Relaxed structures: Si0.03125Ge0.96875/Si0.25Ge0.75 on Si(001)

Each layer is strained to the substrate's lattice, and an alloy is one quasirandom cell.

A superlattice of the two layers (Ge84Si12), relaxed in r2SCAN:
96
Lattice="7.682 0 0 0 7.682 0 0 0 34.5091" pbc="T T T"
Ge 3.845 0.02 0.72
Ge 3.845 3.817 0.721
Ge 7.678 3.843 0.741
Si 7.678 7.68 0.741
Ge 5.784 0.005 2.159
Ge 1.925 3.842 2.179
Ge 5.757 3.836 2.187
Ge 1.898 7.68 2.151
Ge 1.918 1.913 3.618
Ge 5.764 1.913 3.627
Ge 1.921 5.768 3.62
Ge 5.761 5.768 3.62
Ge 0.001 1.921 5.075
Ge 3.839 1.917 5.072
Ge 0 5.762 5.071
Ge 3.841 5.766 5.072
Ge 0.001 -0.001 6.522
Ge 3.84 0 6.526
Ge 0.001 3.842 6.522
Ge 3.84 3.841 6.525
Ge 1.919 0 7.973
Ge 5.762 0 7.972
Ge 1.915 3.842 7.978
Ge 5.766 3.841 7.977
Ge 1.915 1.918 9.426
Ge 5.767 1.918 9.427
Ge 1.915 5.765 9.426
Ge 5.767 5.765 9.426
Ge 0 1.894 10.892
Ge 3.84 1.921 10.867
Ge 0.001 5.789 10.891
Ge 3.84 5.762 10.867
Si 0.001 0 12.314
Ge 3.84 0 12.315
Ge 0.001 3.842 12.316
Ge 3.84 3.842 12.317
Ge 1.892 0.003 13.739
Ge 5.79 0.001 13.735
Ge 1.919 3.839 13.768
Ge 5.763 3.841 13.763
Ge 1.917 1.913 15.211
Ge 5.764 1.914 15.199
Ge 1.912 5.769 15.203
Ge 5.77 5.769 15.2
Ge 3.843 5.769 16.644
Ge 3.848 1.913 16.655
Ge 7.674 1.917 16.658
Ge 7.681 5.766 16.664
Ge 7.674 0.005 18.121
Ge 3.847 3.843 18.097
Ge 7.676 3.836 18.104
Ge 3.85 7.68 18.112
Ge 1.92 3.832 19.541
Ge 1.924 0.011 19.555
Ge 5.763 3.862 19.565
Ge 5.759 7.663 19.589
Ge 1.943 1.927 21.016
Ge 5.74 1.932 21.016
Ge 1.914 5.757 20.977
Si 5.767 5.751 20.987
Si 3.843 1.952 22.428
Ge 3.863 5.727 22.391
Ge 7.658 5.755 22.418
Ge 7.681 1.926 22.46
Ge 3.849 0.015 23.79
Si 3.824 3.826 23.816
Si 0.016 3.856 23.846
Si 7.673 7.666 23.824
Si 1.928 3.848 25.19
Ge 5.753 3.869 25.218
Ge 1.903 7.675 25.212
Ge 5.778 7.65 25.241
Ge 5.764 1.925 26.644
Ge 1.918 1.953 26.619
Ge 1.949 5.729 26.64
Si 5.736 5.754 26.662
Si 3.863 5.754 28.048
Ge 0.001 1.93 28.081
Ge 3.84 1.926 28.077
Ge 7.66 5.752 28.052
Ge 7.674 3.847 29.524
Ge 3.851 3.877 29.495
Ge 3.845 7.645 29.477
Ge 7.679 7.677 29.508
Ge 1.926 3.846 30.946
Ge 1.931 7.678 30.936
Ge 5.757 3.868 30.977
Ge 5.753 7.656 30.959
Ge 1.952 1.915 32.394
Ge 5.731 1.914 32.4
Ge 1.916 5.768 32.386
Si 5.766 5.769 32.384
Ge 0.001 1.89 33.828
Si 3.841 1.917 33.818
Ge 3.869 5.763 33.794
Ge 7.654 5.791 33.818
